Relaxed point defects in TlBa2IrNb2O9 (R-3m)

Each is one defect in a periodic cell, named by the atoms that it adds and removes. Nearby atoms may have rearranged, and its site needn't be the most stable one. Unless it was free, the lattice is the bulk crystal's, which may come from another functional.

One O vacancy (Ba8Ir4Nb8O35Tl4, charge +2), loosely relaxed in r2SCAN:
59
Lattice="-5.8383 -3.3707 7.4506 0 6.7414 7.4506 -5.8383 3.3707 -7.4506" pbc="T T T"
O -4.198 2.505 -5.247
O -5.883 5.17 -5.058
O -7.425 2.426 -5.006
Ir -8.763 1.659 -3.651
Ba -5.758 3.412 -2.819
Nb -2.911 1.659 -1.094
Nb -8.763 2.032 -1.146
Nb -5.886 6.734 -1.095
O -4.366 2.553 -0.067
O -2.917 0.005 0.003
O -5.835 5.063 0.002
Tl -11.612 -0.006 0.062
O -10.177 2.4 0.149
O -7.304 2.446 0.089
O -7.306 7.57 0.056
Tl -8.752 5.113 0.333
Nb -5.785 3.384 1.091
O -7.446 -0.893 2.211
O -4.241 -0.933 2.447
O -5.806 1.808 2.386
O -4.459 4.144 2.382
O -1.367 4.13 2.387
O -10.335 4.159 2.388
O -7.178 4.167 2.378
O -2.898 6.709 2.439
O -8.76 6.865 2.478
Ba -8.751 1.732 2.682
Ba -2.919 1.722 2.705
Ba -5.918 6.701 2.82
Ir -5.824 3.377 3.715
Ir -0.013 3.364 3.727
Ba -5.915 0.038 4.609
Ba -2.918 5.021 4.744
Ba -8.76 5.011 4.77
O -8.757 -0.121 4.965
O -2.948 0.036 5.004
O -5.793 4.94 5.048
O -4.246 7.684 5.004
O -10.337 2.575 5.065
O -7.177 2.586 5.057
O -4.47 2.613 5.054
O -1.373 2.598 5.065
O -7.487 7.596 5.243
Nb -5.792 3.362 6.352
Tl -8.757 1.632 7.116
O -10.201 4.31 7.34
O -7.326 4.339 7.303
O -7.286 -0.83 7.383
O -5.834 1.687 7.448
Tl -5.899 6.748 7.411
O -4.38 4.211 7.502
Nb -5.878 0.012 8.545
Nb -2.923 5.085 8.543
Nb -8.75 4.713 8.585
Ba -5.757 3.333 10.293
Ir -8.755 5.085 11.098
O -7.434 4.309 12.447
O -5.87 1.564 12.503
O -4.242 4.277 12.679

One Ba vacancy (Ba7Ir4Nb8O36Tl4, charge -2), loosely relaxed in r2SCAN:
59
Lattice="-5.8383 -3.3707 7.4506 0 6.7414 7.4506 -5.8383 3.3707 -7.4506" pbc="T T T"
O -7.461 2.434 -5.05
O -4.21 2.431 -5.045
O -5.838 5.248 -5.046
Nb -8.685 1.727 -1.155
Nb -2.989 1.734 -1.152
Nb -5.831 6.655 -1.152
O -8.785 0.023 0.026
Tl -5.834 0.024 -0.02
O -2.903 0.024 0.024
O -10.209 2.49 0.029
O -7.3 2.526 -0.007
O -4.375 2.525 0.001
O -1.468 2.5 0.026
Tl -8.732 5.046 0.003
O -5.839 5.065 0.008
O -7.271 7.59 0.021
O -4.407 7.591 0.026
Tl -2.94 5.043 0.058
Nb -5.841 3.367 1.077
O -7.419 -0.922 2.402
O -4.248 -0.917 2.411
O -5.845 1.803 2.381
O -10.345 4.149 2.401
O -1.331 4.147 2.405
O -7.195 4.156 2.38
O -4.475 4.15 2.372
O -8.757 6.89 2.408
O -2.915 6.884 2.407
Ba -8.959 1.568 2.818
Ba -2.727 1.578 2.811
Ba -5.835 6.96 2.81
Ir -5.835 3.374 3.706
Ba -5.84 0.019 4.61
Ba -8.742 5.044 4.613
Ba -2.931 5.048 4.629
O -4.482 2.594 5.048
O -8.567 -0.096 5.075
O -3.117 -0.096 5.08
O -7.191 2.595 5.052
O -10.208 2.738 5.073
O -1.465 2.734 5.08
O -5.828 4.935 5.052
O -7.48 7.459 5.08
O -4.201 7.472 5.081
Nb -5.837 3.369 6.345
O -5.835 1.689 7.453
O -7.291 4.21 7.458
O -4.385 4.209 7.462
Nb -5.833 -0.056 8.457
Nb -8.801 5.088 8.457
Nb -2.869 5.086 8.455
Ba -5.835 3.373 10.137
Ir -5.839 0.046 11.204
Ir -8.718 5.031 11.206
Ir -2.954 5.035 11.207
O -5.839 1.616 12.527
O -7.359 4.245 12.527
O -4.32 4.248 12.525
Tl -5.835 3.37 14.536

One Ir vacancy (Ba8Ir3Nb8O36Tl4, charge -3), loosely relaxed in r2SCAN:
59
Lattice="-5.8383 -3.3707 7.4506 0 6.7414 7.4506 -5.8383 3.3707 -7.4506" pbc="T T T"
O -7.411 2.462 -5.076
O -4.265 2.46 -5.067
O -5.84 5.183 -5.071
Ba -5.832 3.371 -2.659
Nb -8.696 1.718 -1.046
Nb -2.974 1.716 -1.044
Nb -5.836 6.674 -1.044
O -8.76 0.003 0.005
Tl -5.835 -0.001 0.005
O -10.214 2.523 0.001
O -7.31 2.517 0.031
O -4.354 2.523 0.034
Tl -8.755 5.053 0.004
O -5.828 5.075 0.032
Nb -5.833 3.369 1.514
O -7.379 -0.922 2.397
O -4.293 -0.921 2.4
O -5.83 1.713 2.389
O -10.322 4.177 2.395
O -7.266 4.201 2.388
O -4.404 4.196 2.395
O -1.349 4.18 2.4
O -8.779 6.849 2.399
O -2.893 6.85 2.401
Ba -8.752 1.685 2.758
Ba -2.923 1.687 2.762
Ba -5.834 6.73 2.765
Ir -8.756 8.424 3.724
Ir -2.917 8.425 3.724
Ba -5.837 0.011 4.684
Ba -8.747 5.048 4.683
Ba -2.921 5.05 4.69
O -8.781 -0.111 5.047
O -2.895 -0.112 5.047
O -10.326 2.558 5.044
O -7.38 7.657 5.046
O -7.27 2.543 5.05
O -4.407 2.538 5.056
O -1.35 2.562 5.05
O -5.842 5.023 5.056
O -4.294 7.659 5.052
Nb -5.839 3.367 5.932
O -7.291 -0.851 7.448
O -5.844 1.663 7.413
O -10.219 4.22 7.447
O -7.318 4.217 7.413
O -4.359 4.223 7.411
O -1.457 4.217 7.444
Tl -11.674 6.74 7.446
O -2.911 6.739 7.448
Tl -8.754 1.683 7.45
Nb -5.836 0.065 8.491
Nb -8.698 5.022 8.491
Nb -2.976 5.02 8.492
Ba -5.842 3.366 10.114
Ir -5.837 -0.002 11.173
O -5.833 1.555 12.514
O -7.407 4.277 12.515
O -4.263 4.275 12.525

One Nb vacancy (Ba8Ir4Nb7O36Tl4, charge -5), loosely relaxed in r2SCAN:
59
Lattice="-5.8383 -3.3707 7.4506 0 6.7414 7.4506 -5.8383 3.3707 -7.4506" pbc="T T T"
Tl -5.835 3.374 -7.26
O -7.373 2.491 -5.179
O -4.321 2.485 -5.168
O -5.846 5.13 -5.17
Ba -5.85 3.369 -2.888
Nb -8.707 1.714 -1.081
Nb -2.956 1.714 -1.074
Nb -5.831 6.69 -1.074
O -7.447 2.437 0.053
O -4.148 2.412 0.149
O -5.818 5.284 0.119
Tl -5.835 0.43 0.499
Tl -8.382 4.843 0.498
Tl -3.287 4.843 0.52
O -7.393 -0.885 2.317
O -4.307 -0.901 2.296
O -10.3 4.155 2.314
O -1.379 4.159 2.307
O -8.774 6.834 2.298
O -2.926 6.841 2.311
O -5.851 1.606 2.755
Ba -8.556 1.803 2.768
Ba -3.135 1.805 2.772
O -7.375 4.249 2.755
O -4.314 4.256 2.768
Ba -5.844 6.498 2.77
Ir -5.85 3.368 3.752
Ba -5.837 -0.048 4.837
Ba -8.8 5.083 4.837
Ba -2.877 5.08 4.846
O -2.89 -0.151 4.956
O -8.809 -0.146 4.975
O -10.368 2.564 4.966
O -1.315 2.566 4.982
O -7.416 7.687 4.953
O -4.278 7.695 4.987
O -7.279 2.538 5.083
O -4.424 2.521 5.064
O -5.866 5.025 5.069
Nb -5.84 3.372 6.238
O -7.201 -0.848 7.279
O -4.426 -0.841 7.316
O -10.176 4.289 7.288
O -1.481 4.274 7.307
O -8.783 6.695 7.314
O -2.867 6.679 7.293
O -5.834 1.69 7.424
O -7.292 4.214 7.427
O -4.361 4.223 7.371
Nb -5.834 0.038 8.472
Nb -8.724 5.042 8.474
Nb -2.949 5.039 8.465
Ba -5.847 3.366 10.174
Ir -5.845 -0.023 11.072
Ir -8.785 5.065 11.076
Ir -2.916 5.06 11.06
O -5.842 1.563 12.346
O -7.407 4.273 12.343
O -4.277 4.272 12.351

One Nb vacancy (Ba8Ir4Nb7O36Tl4, charge -4, atomic moments summing to 0.9 μB), loosely relaxed in r2SCAN:
59
Lattice="-5.8383 -3.3707 7.4506 0 6.7414 7.4506 -5.8383 3.3707 -7.4506" pbc="T T T"
Tl -5.831 3.376 -7.284
O -7.369 2.491 -5.172
O -4.323 2.486 -5.167
O -5.846 5.127 -5.169
Ba -5.845 3.369 -2.834
Nb -8.704 1.716 -1.073
Nb -2.956 1.716 -1.069
Nb -5.83 6.691 -1.07
O -7.446 2.439 0.058
O -5.818 5.297 0.136
O -4.145 2.411 0.156
Tl -5.833 0.425 0.486
Tl -8.387 4.849 0.48
Tl -3.281 4.847 0.481
O -7.397 -0.879 2.319
O -4.3 -0.892 2.296
O -10.296 4.147 2.317
O -1.4 4.139 2.308
O -8.759 6.833 2.298
O -2.954 6.831 2.312
O -5.826 1.639 2.766
Ba -3.065 1.744 2.767
Ba -8.596 1.777 2.757
O -4.394 4.213 2.759
O -7.328 4.252 2.768
Ba -5.859 6.594 2.769
Ir -5.847 3.37 3.733
Ba -5.831 -0.076 4.836
Ba -8.821 5.102 4.838
Ba -2.862 5.09 4.85
O -2.892 -0.152 4.959
O -8.802 -0.148 4.973
O -4.459 2.519 5.038
O -10.367 2.568 4.966
O -7.24 2.56 5.04
O -1.318 2.566 4.986
O -5.883 4.998 5.044
O -7.417 7.686 4.957
O -4.278 7.691 4.991
Nb -5.832 3.378 6.282
O -7.198 -0.844 7.277
O -4.427 -0.836 7.32
O -10.17 4.293 7.283
O -1.482 4.279 7.308
O -8.778 6.694 7.32
O -2.865 6.678 7.297
O -5.838 1.702 7.425
O -7.285 4.205 7.427
O -4.362 4.221 7.366
Nb -5.836 0.03 8.479
Nb -8.732 5.044 8.481
Nb -2.937 5.045 8.472
Ba -5.848 3.365 10.18
Ir -5.85 -0.025 11.073
Ir -8.788 5.061 11.076
Ir -2.915 5.059 11.063
O -5.85 1.561 12.344
O -7.413 4.266 12.342
O -4.276 4.272 12.353

One interstitial O atom (Ba8Ir4Nb8O37Tl4, charge -2), loosely relaxed in r2SCAN:
61
Lattice="-5.8383 -3.3707 7.4506 0 6.7414 7.4506 -5.8383 3.3707 -7.4506" pbc="T T T"
O -7.311 2.359 -5.046
O -4.234 2.449 -5.03
O -6.007 5.165 -4.952
Ir -5.867 6.727 -3.682
Ba -5.88 3.311 -2.673
Nb -2.883 1.694 -1.061
Nb -5.825 6.688 -1.104
Nb -8.995 1.833 -0.935
O -7.352 2.53 0.017
O -4.377 2.51 0.018
O -5.847 4.998 -0.012
O -7.298 7.569 0.009
O -2.903 0.026 0.073
Tl -8.707 5.134 0.104
O -4.403 7.504 0.078
Tl -2.848 5.001 0.369
O -9.999 1.713 0.817
Nb -5.873 3.317 1.111
O -7.427 -0.973 2.391
O -4.269 -0.879 2.405
O -5.863 1.773 2.402
O -10.31 4.04 2.408
O -4.463 4.128 2.387
O -1.278 4.108 2.372
O -7.173 4.212 2.402
O -8.864 6.793 2.38
O -2.941 6.829 2.419
Ba -2.885 1.69 2.721
Ba -5.808 6.725 2.693
Ba -8.722 1.654 2.991
Ir -5.834 3.376 3.731
Ir -8.729 8.385 3.721
Ir -2.921 8.367 3.759
Ba -5.867 -0.018 4.513
Ba -2.951 5.017 4.805
Ba -8.712 5.119 4.786
O -2.766 -0.164 4.985
O -8.734 -0.143 5.084
O -10.33 2.504 5.087
O -7.165 2.613 5.102
O -4.525 2.557 5.072
O -1.439 2.63 5.089
O -5.812 4.919 5.061
O -7.478 7.641 5.121
O -4.287 7.615 5.108
Nb -5.825 3.282 6.467
O -4.584 -0.075 6.687
Tl -5.908 6.746 7.124
O -8.738 6.574 7.256
Tl -0.049 6.618 7.344
O -4.348 4.253 7.403
O -7.234 -0.879 7.455
O -7.297 4.196 7.465
O -5.856 1.808 7.686
Nb -5.595 -0.2 8.436
Nb -8.774 5.101 8.485
Nb -2.927 5.059 8.598
Ba -5.875 3.255 10.166
O -7.424 4.161 12.541
O -4.287 4.346 12.536
O -5.721 1.58 12.553

One interstitial Ba atom (Ba9Ir4Nb8O36Tl4, charge +2), loosely relaxed in r2SCAN:
61
Lattice="-5.8383 -3.3707 7.4506 0 6.7414 7.4506 -5.8383 3.3707 -7.4506" pbc="T T T"
Tl -5.847 3.413 -7.334
O -4.323 2.442 -5.225
O -7.416 2.497 -5.222
Ba -5.857 3.273 -3.041
O -6.939 5.618 -2.511
Nb -6.038 6.916 -1.298
Nb -8.661 1.646 -1.194
Nb -2.856 1.768 -1.169
O -7.194 2.562 -0.191
Tl -5.851 0.043 -0.088
O -4.207 2.829 -0.101
O -5.777 5.204 -0.135
O -4.526 7.62 -0.11
O -2.989 0.14 -0.043
Nb -5.793 3.497 0.896
Tl -2.284 4.788 1.853
O -1.375 2.613 2.061
O -7.432 -0.988 2.214
O -5.756 1.911 2.16
O -7.159 4.211 2.221
O -8.736 6.865 2.188
O -4.386 -0.951 2.323
O -10.897 1.75 2.264
O -4.489 4.324 2.318
O -3.107 6.915 2.358
Ba -8.426 1.582 2.514
Ba -5.856 6.785 2.481
Ba -3.289 1.452 2.924
Ir -5.819 3.425 3.59
Ba -8.602 5.173 4.415
O -0.612 4.803 4.659
Ba -5.831 -0.071 4.758
O -8.798 -0.027 4.833
O -7.134 2.534 4.848
O -2.952 -0.202 4.942
O -10.273 3.235 4.886
O -7.366 7.664 4.87
O -4.483 2.685 4.976
O -5.946 4.92 4.991
Ba -3.233 5.288 4.997
O -4.313 7.787 5.027
Nb -5.848 3.333 6.317
Ba -8.958 1.833 6.457
O -7.161 -0.619 6.98
O -4.312 -0.884 7.25
O -1.643 4.321 7.204
O -5.802 1.649 7.283
O -7.471 3.987 7.326
O -8.705 6.714 7.318
Tl -2.924 1.697 7.437
O -4.487 4.298 7.367
Nb -5.7 -0.133 8.392
Nb -8.83 5.031 8.38
Nb -3.007 5.136 8.474
O -4.638 0.959 9.669
Ba -5.785 3.497 10.249
Ir -5.84 -0.193 10.913
Ir -2.922 5.024 11.027
Ir -8.827 5.108 11.058
O -4.196 4.198 12.39
O -7.455 4.305 12.378

One interstitial Ir atom (Ba8Ir5Nb8O36Tl4, charge +3), loosely relaxed in r2SCAN:
61
Lattice="-5.8383 -3.3707 7.4506 0 6.7414 7.4506 -5.8383 3.3707 -7.4506" pbc="T T T"
O -4.251 2.428 -5.053
O -5.863 5.217 -5.053
O -7.403 2.469 -5.021
Ir -8.754 1.688 -3.699
Ba -5.793 3.398 -2.763
Nb -8.749 1.691 -1.181
Nb -2.916 1.707 -1.033
Nb -5.82 6.735 -1.033
O -8.764 0.04 -0.024
O -10.185 2.501 -0.023
O -7.333 2.507 -0.007
O -4.386 2.567 0.014
O -5.81 5.029 0.01
O -2.926 0.022 0.072
O -7.283 7.568 0.072
Nb -5.955 3.304 1
Ir -2.914 5.06 2.303
O -7.424 -0.938 2.391
O -4.273 -0.906 2.44
O -5.806 1.851 2.399
O -4.512 4.137 2.409
O -1.322 4.126 2.395
O -10.363 4.153 2.39
O -7.139 4.16 2.398
O -8.761 6.866 2.439
O -2.928 6.906 2.399
Ba -8.746 1.692 2.741
Ba -2.92 1.568 2.825
Ba -5.942 6.802 2.824
Ir -5.781 3.406 3.759
Ir -0.054 3.405 3.755
Ir -2.918 8.366 3.756
Ba -5.87 0.021 4.706
Ba -8.757 5.02 4.705
O -8.747 -0.142 4.992
O -10.339 2.61 4.991
O -7.175 2.601 4.984
O -2.914 -0.087 5.063
O -4.489 2.595 5.12
O -1.352 2.602 5.119
O -5.838 4.93 5.123
O -7.373 7.633 5.061
O -4.264 7.644 5.12
Ba -2.92 5.057 5.284
Nb -5.859 3.359 6.419
Tl -8.753 1.687 6.887
Tl -0.025 6.728 7.447
O -7.287 -0.81 7.464
O -5.874 1.655 7.46
Tl -2.919 1.714 7.455
O -10.183 4.206 7.464
O -7.341 4.194 7.465
O -4.403 4.2 7.527
Tl -5.813 6.729 7.452
Nb -5.711 -0.072 8.451
Nb -8.756 5.203 8.45
Nb -2.923 5.056 8.595
Ba -5.738 3.43 10.288
O -4.294 4.262 12.516
O -5.847 1.562 12.569
O -7.411 4.269 12.568

One interstitial Ir atom (Ba8Ir5Nb8O36Tl4, charge +2, atomic moments summing to 0.9 μB), loosely relaxed in r2SCAN:
61
Lattice="-5.8383 -3.3707 7.4506 0 6.7414 7.4506 -5.8383 3.3707 -7.4506" pbc="T T T"
Tl -5.866 3.355 -7.409
O -4.258 2.367 -5.03
O -7.391 2.476 -5.009
O -5.916 5.24 -5.03
Ir -8.738 1.698 -3.684
Ba -5.8 3.395 -2.744
Nb -8.833 1.643 -1.148
Nb -2.92 1.719 -1.006
Nb -5.812 6.723 -1.003
O -4.478 2.526 -0.043
O -5.891 4.97 -0.046
O -2.922 0.025 0.077
O -7.441 2.447 0.057
O -1.537 2.594 0.12
O -4.359 7.484 0.117
O -7.277 7.57 0.079
Nb -6.018 3.266 0.984
O -4.595 4.091 2.343
Ir -2.994 5.014 2.3
O -4.247 -0.881 2.448
O -7.404 -0.84 2.382
O -5.851 1.828 2.397
O -10.268 4.124 2.381
O -7.181 4.132 2.395
O -8.727 6.876 2.447
Ba -8.773 1.676 2.736
Ba -2.91 1.594 2.844
Ba -5.915 6.797 2.845
Ir -5.821 3.383 3.742
Ba -5.872 0.032 4.71
Ba -8.749 5.012 4.71
O -8.813 -0.154 5.007
O -10.382 2.56 5.007
O -7.2 2.587 5.009
O -2.918 -0.101 5.1
O -4.462 2.607 5.076
O -1.349 2.686 5.088
O -5.816 4.948 5.079
O -7.386 7.638 5.099
O -4.189 7.602 5.09
Ba -2.885 5.075 5.265
Nb -5.855 3.36 6.362
Tl -8.753 1.687 6.929
O -4.429 -0.88 7.419
O -5.842 1.643 7.377
Tl -2.946 1.699 7.366
O -7.334 4.229 7.383
O -8.816 6.716 7.417
Tl -5.839 6.713 7.354
O -4.399 4.203 7.525
Nb -5.755 -0.009 8.513
Nb -8.723 5.133 8.511
Nb -2.926 5.054 8.599
O -6.996 1.068 9.826
O -8.415 3.521 9.83
Ba -5.706 3.449 10.244
Ir -5.846 0.087 11.196
Ir -8.688 5.008 11.198
O -4.315 4.251 12.484
O -5.746 1.563 12.615
O -7.356 4.359 12.615

One interstitial Nb atom (Ba8Ir4Nb9O36Tl4, charge +5), loosely relaxed in r2SCAN:
61
Lattice="-5.8383 -3.3707 7.4506 0 6.7414 7.4506 -5.8383 3.3707 -7.4506" pbc="T T T"
O -5.836 5.287 -4.996
Ba -5.84 3.437 -2.949
Nb -5.849 6.753 -1.159
Nb -8.766 1.659 -0.996
Nb -2.901 1.68 -1.008
O -5.858 4.78 -0.339
O -10.145 2.496 0.106
O -1.484 2.5 0.072
O -7.233 7.419 0.172
O -4.454 7.396 0.182
O -7.158 1.937 0.423
O -4.461 2.004 0.382
Nb -5.827 3.456 0.947
Nb -5.854 0.296 1.526
O -9.988 -0.731 2.3
O -4.422 -0.69 2.347
O -1.706 -0.717 2.301
O -7.145 4.07 2.273
O -4.549 4.125 2.28
O -7.274 -0.663 2.358
O -10.346 4.248 2.395
O -1.331 4.235 2.388
Ba -5.854 6.766 2.612
O -5.787 1.652 2.772
Ba -8.863 1.854 2.838
Ba -2.818 1.85 2.833
Ir -8.678 -1.504 3.703
Ir -2.999 -1.502 3.712
Ir -5.838 3.391 3.73
Ba -8.795 5.162 4.631
Ba -2.879 5.162 4.634
O -5.936 5.024 4.871
O -7.425 7.783 4.893
O -4.232 7.76 4.888
Ba -5.829 -0.025 5.096
O -10.28 2.716 5.065
O -7.201 2.678 5.09
O -1.398 2.699 5.058
O -4.442 2.785 5.098
O -8.855 -0.092 5.212
O -2.837 -0.096 5.226
Tl -5.809 6.701 6.274
Nb -5.852 3.386 6.397
O -8.75 6.54 7.183
O -2.91 6.56 7.186
Tl -8.724 1.703 7.268
Tl -2.957 1.698 7.292
O -5.826 1.663 7.369
Tl -5.842 -3.35 7.461
O -7.238 4.275 7.513
O -4.439 4.285 7.495
Nb -8.871 4.994 8.439
Nb -2.826 5.006 8.438
Nb -5.834 0.053 8.582
O -8.6 3.636 9.873
O -3.061 3.639 9.873
Ba -5.836 3.364 10.155
Ir -5.838 0.121 11.207
O -7.421 4.403 12.542
O -5.853 1.64 12.626
O -4.238 4.389 12.566

One interstitial Tl atom (Ba8Ir4Nb8O36Tl5, charge +3), loosely relaxed in r2SCAN:
61
Lattice="-5.8383 -3.3707 7.4506 0 6.7414 7.4506 -5.8383 3.3707 -7.4506" pbc="T T T"
Tl -5.84 3.39 -7.329
O -7.485 2.534 -5.104
O -4.226 2.501 -5.088
O -5.825 5.193 -5.035
Ir -2.939 1.732 -3.689
Ba -5.865 3.423 -2.784
Nb -5.845 6.892 -1.164
Nb -8.742 1.731 -1.045
Nb -2.918 1.698 -1.032
O -7.176 2.525 -0.014
O -1.476 2.485 0.044
O -5.805 5.169 0.033
O -8.605 0.054 0.05
O -10.175 2.515 0.055
O -4.387 2.411 0.205
Nb -5.799 3.56 0.976
Tl -5.843 0.286 1.311
O -10.343 4.222 2.341
O -1.33 4.221 2.336
O -4.314 -0.943 2.44
O -7.172 3.902 2.373
O -4.535 4.102 2.423
O -8.716 6.908 2.409
O -2.884 6.945 2.386
O -7.372 -0.899 2.472
Ba -5.84 6.885 2.519
Ba -2.89 1.735 2.845
Ba -8.804 1.691 2.854
O -5.679 1.555 2.954
Ir -2.91 -1.645 3.75
Ir -5.837 3.371 3.809
Ba -8.805 5.11 4.576
Ba -2.862 5.155 4.566
O -5.991 5.192 4.665
Ba -5.838 -0.185 4.954
O -10.351 2.632 5.049
O -7.333 7.738 5.04
O -4.359 7.719 5.04
O -2.937 -0.078 5.105
O -1.327 2.631 5.058
O -7.33 2.766 5.113
O -8.848 -0.099 5.153
O -4.325 2.957 5.155
Tl -5.838 6.541 6.246
Nb -5.863 3.237 6.367
O -5.834 1.55 7.235
Tl -8.748 1.72 7.352
Tl -2.919 1.714 7.377
O -1.473 4.231 7.438
O -10.182 4.276 7.407
O -7.224 4.3 7.445
O -3.06 6.675 7.371
O -4.508 4.214 7.569
Nb -2.961 5.03 8.474
Nb -8.735 5.067 8.47
Nb -5.83 -0.039 8.565
Ba -5.828 3.396 10.143
Ir -5.84 0.057 11.15
O -5.852 1.653 12.461
O -7.445 4.288 12.57
O -4.211 4.262 12.581

One interstitial Tl atom (Ba8Ir4Nb8O36Tl5, charge +1), loosely relaxed in r2SCAN:
61
Lattice="-5.8383 -3.3707 7.4506 0 6.7414 7.4506 -5.8383 3.3707 -7.4506" pbc="T T T"
O -4.252 2.403 -5.078
O -7.432 2.467 -5.005
Ir -8.753 1.683 -3.667
Ir -2.915 1.683 -3.696
Ir -5.945 6.65 -3.578
Ba -5.852 3.068 -2.941
O -5.227 5.321 -2.195
Nb -8.746 1.676 -1.11
Nb -5.965 6.769 -1.051
Nb -2.894 1.817 -1.042
O -8.746 0.007 0.047
O -4.392 7.559 -0.014
O -2.908 0.099 0.064
O -10.183 2.491 0.066
O -7.293 2.503 0.054
O -4.35 2.639 0.085
O -5.963 5.183 0.331
Tl -2.892 4.909 1.001
Nb -5.901 3.403 1.087
O -7.404 -0.99 2.368
Ba -8.683 1.589 2.438
O -0.224 1.845 2.431
O -8.772 6.916 2.426
O -2.919 6.868 2.444
O -4.237 -0.878 2.469
O -5.718 1.844 2.454
O -4.59 4.267 2.543
O -1.184 4.329 2.527
O -10.27 3.867 2.579
O -7.2 3.958 2.562
Ba -5.872 6.71 2.633
Ba -2.945 1.676 2.874
Ir -5.759 3.296 3.877
Ba -8.759 5.27 4.497
Ba -5.808 -0.25 4.577
Ba -2.94 5.202 4.819
O -8.762 -0.067 5.039
O -2.906 -0.096 5.125
O -1.649 2.893 5.14
O -5.8 4.949 5.138
O -7.39 7.583 5.106
O -6.607 2.013 5.231
O -4.243 2.795 5.15
O -4.261 7.7 5.158
Tl -8.825 2.287 5.765
Nb -5.731 3.373 6.403
Tl -2.907 1.711 7.259
Tl -5.812 6.756 7.301
Tl -5.849 -3.348 7.425
O -7.334 4.155 7.385
O -7.26 -0.705 7.47
O -1.501 4.252 7.547
O -4.374 4.274 7.557
O -5.672 1.807 7.764
Nb -8.756 5.027 8.457
Nb -2.934 5.159 8.525
Nb -5.728 0.026 8.558
Ba -5.81 3.382 10.108
O -5.814 1.567 12.572
O -4.28 4.233 12.568
O -7.399 4.325 12.591

One interstitial Tl atom (Ba8Ir4Nb8O36Tl5, charge +2, atomic moments summing to 0.9 μB), loosely relaxed in r2SCAN:
61
Lattice="-5.8383 -3.3707 7.4506 0 6.7414 7.4506 -5.8383 3.3707 -7.4506" pbc="T T T"
Tl -5.839 3.379 -7.42
O -5.936 5.224 -5.054
O -4.26 2.435 -5.033
O -7.4 2.457 -5.034
Ir -8.751 1.674 -3.702
Ir -2.915 1.68 -3.681
Ir -5.831 6.729 -3.669
Ba -5.868 3.341 -2.809
Nb -8.757 1.663 -1.132
Nb -5.885 6.756 -1.066
Nb -2.913 1.68 -1.05
Tl -5.841 0.01 0.026
O -2.92 0.025 0.046
O -10.215 2.537 0.009
O -7.305 2.526 0.016
O -4.345 2.6 0.05
O -4.365 7.527 0.036
O -8.771 0.033 0.055
O -5.833 5.084 0.081
Nb -5.891 3.36 1.046
Tl -2.908 5.006 1.341
O -7.403 -0.967 2.396
O -4.255 -0.892 2.429
O -5.794 1.84 2.418
O -10.307 4.085 2.429
O -7.17 4.114 2.441
O -8.754 6.867 2.401
O -4.543 4.201 2.526
O -1.25 4.282 2.54
O -2.924 6.88 2.487
Ba -8.756 1.654 2.551
Ba -2.928 1.648 2.804
Ba -5.871 6.756 2.772
Ir -5.835 3.357 3.791
Ba -8.741 5.069 4.647
Ba -5.811 -0.019 4.653
O -8.752 -0.108 5.012
O -10.394 2.418 5.012
O -7.157 2.484 5.025
Ba -2.918 5.095 4.953
O -2.911 -0.12 5.077
O -4.467 2.563 5.126
O -1.389 2.597 5.109
O -5.88 4.949 5.112
O -7.401 7.604 5.083
O -4.293 7.686 5.126
Tl -8.769 1.718 6.25
Nb -5.798 3.397 6.386
Tl -2.918 1.696 7.443
O -7.36 4.178 7.425
O -1.482 4.251 7.432
O -7.32 -0.747 7.472
O -5.859 1.736 7.543
O -4.38 4.253 7.464
Nb -5.775 0.005 8.497
Nb -8.761 5.078 8.496
Nb -2.919 5.075 8.567
Ba -5.793 3.39 10.244
O -4.282 4.256 12.529
O -5.717 1.561 12.57
O -7.389 4.282 12.571

O in place of one Ba atom (Ba7Ir4Nb8O37Tl4, charge -2), loosely relaxed in r2SCAN:
60
Lattice="-5.8383 -3.3707 7.4506 0 6.7414 7.4506 -5.8383 3.3707 -7.4506" pbc="T T T"
O -7.437 2.459 -5.111
O -4.204 2.457 -5.094
O -5.804 5.26 -5.088
O -7.782 3.467 -1.673
Nb -3.029 1.734 -1.192
Nb -5.865 6.575 -1.189
Nb -8.636 1.717 -1.109
O -4.394 2.527 -0.062
O -5.825 4.953 -0.117
O -1.486 2.484 0.027
Tl -2.967 5.029 -0.015
O -7.243 7.546 0.021
O -4.422 7.535 0.034
Tl -5.839 -0.01 0.197
Tl -8.749 5.071 0.31
O -7.395 2.262 0.478
Nb -5.868 3.321 1.111
O -4.256 -0.932 2.336
O -4.409 4.184 2.334
O -7.407 -0.875 2.362
O -5.507 1.783 2.418
O -10.303 4.145 2.369
O -1.287 4.176 2.369
O -7.067 4.383 2.37
O -8.764 6.884 2.412
O -2.879 6.904 2.39
Ba -2.728 1.677 2.666
Ba -8.981 1.567 2.833
Ba -5.826 6.957 2.816
Ir -8.697 -1.673 3.719
Ir -2.942 -1.67 3.698
Ir -5.776 3.404 3.653
Ba -5.871 0.054 4.617
Ba -8.721 5.071 4.65
Ba -2.925 5.058 4.619
O -3.113 -0.005 4.854
O -7.141 2.612 4.983
O -4.496 2.61 5.018
O -1.475 2.794 5.01
O -5.861 4.922 5.02
O -7.47 7.53 5.031
O -4.191 7.487 5.019
O -8.568 -0.077 5.062
O -10.19 2.756 5.055
Nb -5.826 3.377 6.357
O -8.746 6.686 7.346
O -4.358 -0.829 7.385
O -5.845 1.674 7.401
O -4.357 4.199 7.408
O -2.879 6.738 7.397
O -7.284 4.186 7.451
Nb -5.839 -0.061 8.425
Nb -8.835 5.055 8.433
Nb -2.831 5.095 8.433
Ba -5.841 3.377 10.145
Ir -5.804 0.067 11.177
O -5.806 1.619 12.509
O -7.341 4.283 12.481
O -4.261 4.339 12.525
Tl -5.833 3.353 14.472
